Relaxed crystal structures

IrSi3P3 (Cm), relaxed in r2SCAN:
{"group": "Cm", "cell": {"a": 6.61, "b": 7.266, "c": 5.506, "beta": 117.9}, "sites": [["Ir", "2a", 0, 0, 0], ["Si", "2a", 0.4031, 0, 0.1353], ["P", "2a", 0.5762, 0, 0.8562], ["P", "4b", 0.0668, 0.2284, 0.3488], ["Si", "4b", 0.9336, 0.2206, 0.6559]]}

Si3P2H6 (I213), relaxed in r2SCAN:
{"group": "I2_13", "cell": {"a": 9.917}, "sites": [["P", "8a", 0.0915, 0.0915, 0.0915], ["Si", "12b", 0.2263, 0, 0.25], ["H", "24c", 0.3133, 0.1027, 0.3159]]}

Si7P3H13 (R3), relaxed in r2SCAN:
{"group": "R3", "cell": {"a": 14.654, "c": 8.612}, "sites": [["Si", "3a", 0, 0, 0.234], ["H", "3a", 0, 0, 0.0612], ["Si", "9b", 0.9266, 0.0975, 0.3345], ["Si", "9b", 0.9295, 0.3291, 0.3679], ["P", "9b", 0.0379, 0.2705, 0.2903], ["H", "9b", 0.9196, 0.0816, 0.5055], ["H", "9b", 0.8188, 0.0612, 0.2733], ["H", "9b", 0.826, 0.2749, 0.2869], ["H", "9b", 0.9813, 0.4438, 0.3337]]}

Si3PH6 (I213), relaxed in r2SCAN:
{"group": "I2_13", "cell": {"a": 15.346}, "sites": [["P", "8a", 0.0835, 0.0835, 0.0835], ["Si", "24c", 0.0769, 0.0736, 0.23], ["H", "24c", 0.1499, 0.1209, 0.273], ["H", "24c", -0.0062, 0.1141, 0.2594]]}

Si9P4H18 (R3), relaxed in r2SCAN:
{"group": "R3", "cell": {"a": 19.867, "c": 8.695}, "sites": [["P", "3a", 0, 0, 0.3663], ["P", "9b", 0.0422, 0.3033, 0.3142], ["Si", "9b", 0.0363, 0.1118, 0.2384], ["Si", "9b", 0.9832, 0.1759, 0.3754], ["Si", "9b", 0.9465, 0.3237, 0.3971], ["H", "9b", 0.9987, 0.1712, 0.5411], ["H", "9b", 0.8975, 0.1359, 0.3524], ["H", "9b", 0.8718, 0.274, 0.3156], ["H", "9b", 0.9701, 0.4065, 0.3704], ["H", "9b", 0.0115, 0.0989, 0.0744], ["H", "9b", 0.1226, 0.1592, 0.2434]]}

Si7P3H13 (R3m), relaxed in r2SCAN:
{"group": "R3m", "cell": {"a": 12.898, "c": 8.504}, "sites": [["Si", "3a", 0, 0, 0.287], ["H", "3a", 0, 0, 0.4623], ["Si", "9b", 0.0978, 0.9022, 0.1896], ["P", "9b", 0.1028, 0.8972, 0.9248], ["Si", "9b", 0.9103, 0.0897, 0.8533], ["H", "9b", 0.8466, 0.1534, 0.9032], ["H", "9b", 0.9133, 0.0867, 0.6787], ["H", "18c", 0.2246, 0.9624, 0.2429]]}

Si7P3H13 (P1), relaxed in r2SCAN:
{"group": "P1", "cell": {"a": 7.376, "b": 6.988, "c": 9.263, "alpha": 86.13, "beta": 80.86, "gamma": 72.92}, "sites": [["Si", "1a", 0.25, 0, 0.148], ["H", "1a", 0.3086, 0.7872, 0.1043], ["P", "1a", -0.0187, 0.331, 0.8597], ["P", "1a", 0.0811, 0.7979, 0.8462], ["P", "1a", 0.7153, 0.1044, 0.1287], ["Si", "1a", 0.2667, 0.2128, -0.0589], ["Si", "1a", 0.8252, 0.8066, 0.0191], ["Si", "1a", -0.0621, 0.0691, 0.2778], ["Si", "1a", 0.4766, 0.0355, 0.2889], ["Si", "1a", -0.0162, 0.0832, 0.7164], ["Si", "1a", 0.039, 0.5716, 0.7017], ["H", "1a", 0.3056, 0.3941, -0.0112], ["H", "1a", 0.4268, 0.1145, 0.8266], ["H", "1a", 0.8917, 0.6387, 0.1235], ["H", "1a", 0.662, 0.7764, 0.9572], ["H", "1a", -0.1122, 0.2617, 0.355], ["H", "1a", -0.0689, 0.9079, 0.3905], ["H", "1a", 0.3957, 0.2129, 0.3837], ["H", "1a", 0.54, 0.8555, 0.3844], ["H", "1a", 0.1257, 0.0632, 0.5805], ["H", "1a", 0.7896, 0.1261, 0.674], ["H", "1a", 0.2121, 0.5105, 0.5895], ["H", "1a", 0.8676, 0.6504, 0.6261]]}
